Relaxed surfaces of TaCu3Mn2Rb6S8Se4 (Fddd)

Miller indices refer to the conventional cell with roughly a = 16.9 Å, b = 13.5 Å, c = 23.8 Å. A slab's termination, or an adsorbate's site, needn't be the most stable one. Unless it was free, the lattice is the bulk crystal's, which may come from another functional.

A (001) slab (6 Cu, 4 Mn, 12 Rb, 16 S, 8 Se and 2 Ta atoms, net moment 8 μB), relaxed in r2SCAN:
48
Lattice="10.8129 0 0 -2.3851 10.5466 0 0 0 25.2261" pbc="T T F"
Rb 7.162 0.905 8.111
Rb 2.458 4.369 8.111
Rb -1.789 7.91 8.069
Se 3.391 1.066 8.308
Se 6.229 4.207 8.308
S 1.718 7.732 8.301
S 5.517 8.088 8.301
S 10.588 0.73 8.511
S -0.967 4.544 8.511
Mn 1.565 0.894 9.65
Mn 8.055 4.379 9.65
Cu 5.807 6.168 9.609
Ta 3.618 7.91 9.556
Cu 1.428 9.652 9.609
Cu -0.596 2.637 9.736
S 1.368 2.627 10.898
S 8.252 2.646 10.898
S 3.845 6.045 10.863
S 3.39 9.775 10.863
Se 7.786 6.236 10.952
Se -0.55 9.584 10.952
Rb 0.43 6.114 11.327
Rb 6.805 9.706 11.327
Rb 4.81 2.637 11.358
Rb 1.623 0.841 13.9
Rb 7.998 4.432 13.9
Rb 3.618 7.91 13.868
Se 8.978 0.963 14.274
Se 0.642 4.311 14.274
S 0.176 7.9 14.328
S 7.06 7.92 14.328
S 5.038 0.772 14.363
S 4.583 4.501 14.363
Cu -1.789 7.91 15.49
Cu 7 0.894 15.617
Cu 2.62 4.379 15.617
Mn 0.373 6.168 15.576
Mn 6.863 9.652 15.576
Ta 4.81 2.637 15.671
S 9.395 6.003 16.715
S -2.16 9.817 16.715
S 2.911 2.458 16.926
S 6.71 2.815 16.926
Se 2.199 6.339 16.918
Se 5.037 9.481 16.918
Rb 5.97 6.178 17.115
Rb 1.266 9.642 17.115
Rb -0.596 2.637 17.157

A (011) slab (12 Cu, 8 Mn, 24 Rb, 32 S, 16 Se and 4 Ta atoms, net moment 16 μB), relaxed in r2SCAN:
96
Lattice="13.6621 0 0 0 16.8943 0 0 0 26.072" pbc="T T F"
Rb 9.701 1.001 8.233
Rb 3.014 4.69 8.24
Rb 9.845 12.205 8.24
Rb 2.87 15.893 8.233
S 12.889 4.86 8.288
Se 6.176 6.252 8.3
Rb 9.74 6.47 8.295
Rb 2.909 10.424 8.295
Se 13.007 10.642 8.3
S 6.058 12.034 8.288
S 6.091 0.721 8.509
S 12.922 16.173 8.509
S 1.617 7.568 9.414
S 8.448 9.326 9.414
Se 1.588 1.882 9.507
Se 8.419 15.013 9.507
S 8.364 3.694 9.679
S 1.533 13.2 9.679
Cu 13.491 3.439 10.029
Ta 13.51 6.24 9.993
Cu 6.712 7.845 9.999
Cu 13.543 9.049 9.999
Ta 6.679 10.655 9.993
Cu 6.66 13.455 10.029
Mn 13.498 0.553 10.106
Cu 6.674 2.204 10.134
Mn 6.718 4.981 10.105
Mn 13.549 11.913 10.105
Cu 13.505 14.69 10.134
Mn 6.667 16.341 10.106
S 11.802 7.623 10.633
S 4.971 9.271 10.633
Se 11.782 1.922 10.735
S 5.074 3.738 10.695
S 11.905 13.156 10.695
Se 4.951 14.972 10.735
S 7.226 0.686 11.756
S 0.431 4.906 11.754
Se 7.297 6.38 11.805
Se 0.466 10.514 11.805
S 7.262 11.989 11.754
S 0.395 16.209 11.756
Rb 3.627 0.904 12.2
Rb 3.573 6.465 12.176
Rb 10.404 10.429 12.176
Rb 10.458 15.991 12.2
Rb 10.441 4.872 12.267
Rb 3.61 12.022 12.267
Rb 6.556 3.575 13.805
Rb 13.387 13.32 13.805
Rb 13.424 1.982 13.896
Rb 13.37 7.543 13.872
Rb 6.539 9.351 13.872
Rb 6.593 14.912 13.896
Se 9.701 2.067 14.267
S 2.904 3.542 14.318
S 9.771 7.762 14.316
S 2.94 9.133 14.316
S 9.735 13.353 14.318
Se 2.87 14.827 14.267
Se 5.215 6.525 15.337
Se 12.046 10.37 15.337
S 5.195 0.824 15.439
S 11.924 4.709 15.377
S 5.093 12.186 15.377
S 12.026 16.07 15.439
Cu 10.324 6.243 15.938
Cu 3.493 10.651 15.938
Mn 10.279 3.466 15.967
Cu 3.506 5.008 16.043
Mn 3.499 7.894 15.966
Mn 10.33 9 15.966
Cu 10.337 11.887 16.043
Mn 3.448 13.428 15.967
Cu 10.286 0.602 16.073
Ta 3.487 2.208 16.079
Ta 10.319 14.687 16.079
Cu 3.455 16.292 16.073
S 8.633 4.753 16.393
S 1.802 12.141 16.393
Se 1.747 6.566 16.565
Se 8.578 10.329 16.565
S 1.718 0.879 16.658
S 8.55 16.015 16.658
S 10.907 7.726 17.563
S 4.076 9.168 17.563
Rb 7.257 1.977 17.777
Se 10.821 2.195 17.772
S 4.108 3.587 17.784
Rb 0.321 3.758 17.832
Rb 7.296 7.446 17.839
Rb 0.465 9.448 17.839
Rb 7.152 13.137 17.832
S 10.939 13.307 17.784
Se 3.99 14.699 17.772
Rb 0.426 14.918 17.777

A (012) slab (18 Cu, 12 Mn, 36 Rb, 48 S, 24 Se and 6 Ta atoms, net moment 24 μB), relaxed in r2SCAN with the first 60 atoms held:
144
Lattice="16.8943 0 0 8.4472 17.9819 0 0 0 30.7127" pbc="T T F"
Se 14.683 9.811 12.409
S 20.361 9.821 12.409
S 9.047 9.788 12.524
Rb 10.559 17.558 12.97
Rb 16.133 17.613 12.97
Rb 21.88 17.551 13.025
Rb 20.356 13.345 13.229
Rb 9.209 13.283 13.284
Rb 14.783 13.338 13.284
S 7.847 3.126 13.73
Se 2.212 3.103 13.845
S 13.428 3.093 13.845
Se 6.435 7.852 14.133
S 17.651 7.851 14.142
S 12.071 7.969 14.125
Cu 4.908 9.686 14.242
Mn 7.785 9.686 14.242
Cu 10.559 9.686 14.242
Mn 13.333 9.686 14.242
Cu 16.21 9.686 14.242
Ta 19.006 9.686 14.242
S 17.651 11.521 14.341
S 12.071 11.402 14.359
Se 6.435 11.519 14.35
S 13.428 16.278 14.638
Se 19.106 16.268 14.638
S 7.847 16.245 14.754
Rb 14.783 6.033 15.2
Rb 9.209 6.088 15.199
Rb 3.462 6.026 15.254
Rb 4.985 1.82 15.458
Rb 10.559 1.813 15.513
Rb 16.133 1.758 15.513
S 9.047 9.583 15.959
Se 14.683 9.56 16.074
S 20.361 9.551 16.074
Se 10.459 14.309 16.363
S 16.138 14.308 16.372
S 21.718 14.426 16.354
Mn 9.109 16.143 16.471
Cu 11.987 16.143 16.471
Ta 14.783 16.143 16.471
Cu 17.578 16.143 16.471
Mn 20.456 16.143 16.471
Cu 23.23 16.143 16.471
S 21.718 17.859 16.588
Se 10.459 17.976 16.58
S 16.138 17.978 16.57
Se 6.236 4.744 16.868
S 11.914 4.753 16.868
S 17.494 4.72 16.983
Rb 7.685 12.545 17.429
Rb 19.006 12.49 17.429
Rb 13.433 12.483 17.484
Rb 17.656 8.215 17.743
Rb 6.335 8.27 17.743
Rb 11.909 8.277 17.688
S 7.847 16.04 18.189
S 13.428 16.008 18.304
Se 19.106 16.017 18.304
S 11.978 14.956 7.987
Se 23.09 14.862 8.077
S 17.593 14.899 8.252
Rb 9.399 0.243 8.934
Rb 3.679 0.309 8.936
Rb 14.899 0.244 9.053
S 9.207 12.955 9.706
Se 14.91 12.983 9.719
Ta 10.582 14.794 9.756
Cu 13.386 14.828 9.808
S 20.519 13.112 9.886
Cu 7.779 14.811 9.852
Mn 16.266 14.812 9.87
Mn 21.808 14.816 9.907
S 9.249 16.647 9.898
Se 14.937 16.666 9.928
Cu 19.032 14.861 9.998
S 20.568 16.558 10.069
Se 2.243 3.311 10.168
S 13.423 3.267 10.171
S 7.837 3.22 10.297
Rb 6.397 11.418 10.78
Rb 17.745 11.5 10.782
Rb 11.946 11.375 10.903
Rb 7.554 6.538 11.191
Rb 13.295 6.675 11.256
Rb 18.956 6.594 11.351
S 11.905 14.67 11.635
S 17.47 14.731 11.67
Se 23.199 14.713 11.742
Se 10.465 1.365 11.972
S 16.157 1.378 11.97
S 4.821 1.473 11.953
Mn 3.565 3.195 12.011
Cu 6.339 3.173 12.009
Mn 9.103 3.188 12.002
Cu 11.987 3.2 11.998
Ta 14.781 3.199 11.999
Cu 17.592 3.212 11.99
Se 10.439 5.041 12.093
S 16.118 5.053 12.105
S 4.832 4.911 12.177
S 3.615 2.935 18.536
S 9.224 2.793 18.608
Se 14.903 2.805 18.619
Cu 7.75 4.634 18.722
Ta 10.561 4.647 18.714
Cu 13.355 4.646 18.715
Mn 4.882 4.651 18.702
Mn 16.238 4.658 18.711
Cu 19.003 4.673 18.704
S 9.185 6.468 18.743
Se 14.876 6.481 18.741
S 3.626 6.373 18.76
Se 10.59 11.115 18.971
S 16.319 11.097 19.043
S 21.883 11.158 19.078
Rb 6.386 1.252 19.362
Rb 12.047 1.171 19.456
Rb 0.893 1.309 19.522
Rb 21.843 14.453 19.81
Rb 16.044 14.328 19.931
Rb 10.497 14.41 19.932
S 17.505 4.626 20.416
Se 6.204 4.535 20.545
S 11.918 4.579 20.542
S 13.22 9.27 20.644
Cu 14.757 10.967 20.715
S 7.645 9.181 20.815
Se 18.852 9.162 20.785
Mn 11.981 11.013 20.806
Mn 17.522 11.016 20.842
S 13.27 12.716 20.827
Cu 9.115 11.017 20.861
Cu 20.403 11 20.904
Ta 6.312 11.034 20.957
Se 18.878 12.845 20.994
S 7.687 12.873 21.007
Rb 10.442 7.602 21.66
Rb 4.768 7.538 21.776
Rb 15.943 7.603 21.779
S 16.195 10.929 22.46
Se 10.699 10.966 22.636
S 21.811 10.872 22.725
